Relaxed structures: Al0.5625Ga0.4375As0.1875Sb0.8125/In0.25Al0.75As0.5625Sb0.4375 on GaSb(001)

Each layer is strained to the substrate's lattice, and an alloy is one quasirandom cell.

A superlattice of the two layers (Al32As19Ga9In7Sb29), relaxed in r2SCAN:
96
Lattice="8.6394 0 0 0 8.6394 0 0 0 35.4874" pbc="T T T"
Al 4.336 8.596 0.635
Al 8.622 0.082 0.651
Al 8.598 4.223 0.731
Ga 4.368 4.35 0.733
Sb 2.161 4.311 2.217
Sb 2.155 8.634 2.185
Sb 6.486 8.611 2.223
Sb 6.487 4.332 2.307
Al 2.185 2.147 3.751
Al 6.461 2.134 3.771
Ga 2.069 6.476 3.754
Al 6.598 6.492 3.832
As 0.028 6.475 5.232
Sb 4.303 6.485 5.225
Sb 4.316 2.148 5.329
Sb 0.011 2.157 5.28
Ga 0.009 4.437 6.705
Al 0.011 8.502 6.694
Ga 4.315 4.362 6.789
Ga 4.311 8.591 6.801
Sb 2.145 4.371 8.29
Sb 6.499 4.384 8.277
Sb 2.147 8.588 8.288
Sb 6.496 8.569 8.274
Ga 2.145 2.155 9.729
Al 6.492 2.154 9.72
Ga 2.171 6.489 9.894
Al 6.477 6.483 9.925
As 0.008 6.498 11.238
Sb 0.01 2.143 11.261
Sb 4.306 2.153 11.262
As 4.316 6.483 11.258
Al 0.018 4.445 12.623
Ga 4.304 4.437 12.684
Al 0.005 8.514 12.7
Al 4.312 8.502 12.726
Sb 6.501 4.373 14.149
Sb 2.139 4.378 14.212
Sb 2.141 8.564 14.289
Sb 6.495 8.577 14.27
Al 2.149 2.18 15.715
Al 6.492 2.208 15.676
Al 6.589 6.415 15.831
Ga 2.068 6.437 15.88
Sb 4.334 2.294 17.217
Sb 8.625 2.263 17.254
Sb 4.346 6.381 17.274
As 8.614 6.362 17.273
In 4.433 0.035 18.821
Al 8.622 4.427 18.83
In 8.534 8.545 18.778
Al 4.333 4.326 18.928
As 6.504 4.327 20.24
As 2.136 4.418 20.195
As 6.487 0.013 20.442
Sb 2.16 8.555 20.382
Al 6.415 6.439 21.629
Al 6.502 2.215 21.675
In 2.109 2.301 21.805
Al 2.245 6.325 21.772
As 4.459 2.281 23.077
As 4.383 6.347 23.052
As 8.469 2.193 23.208
Sb 8.593 6.461 23.186
Al 4.462 4.312 24.485
In 4.414 8.636 24.478
Al 8.499 0.125 24.611
Al 8.486 4.212 24.623
Sb 2.192 4.28 25.94
As 6.432 4.297 25.991
As 6.523 0.04 26.106
Sb 2.097 0.056 26.076
Al 6.485 6.44 27.299
Al 6.393 2.225 27.423
Al 2.143 6.441 27.484
Al 2.283 2.22 27.611
As 4.395 2.292 28.916
Sb 4.382 6.389 28.899
Sb 8.566 6.358 28.941
Sb 8.6 2.276 28.959
In 4.453 0.11 30.395
Al 4.374 4.231 30.479
In 8.483 8.631 30.539
Al 8.593 4.321 30.637
As 2.214 4.36 31.822
As 6.426 4.279 31.968
Sb 2.201 8.572 31.991
As 6.409 0.031 32.151
Al 2.301 6.315 33.342
Al 6.354 6.433 33.307
Al 6.439 2.197 33.432
In 2.182 2.278 33.472
Sb 8.635 6.431 34.712
As 8.52 2.191 34.821
As 4.338 6.424 34.775
As 4.426 2.192 34.907
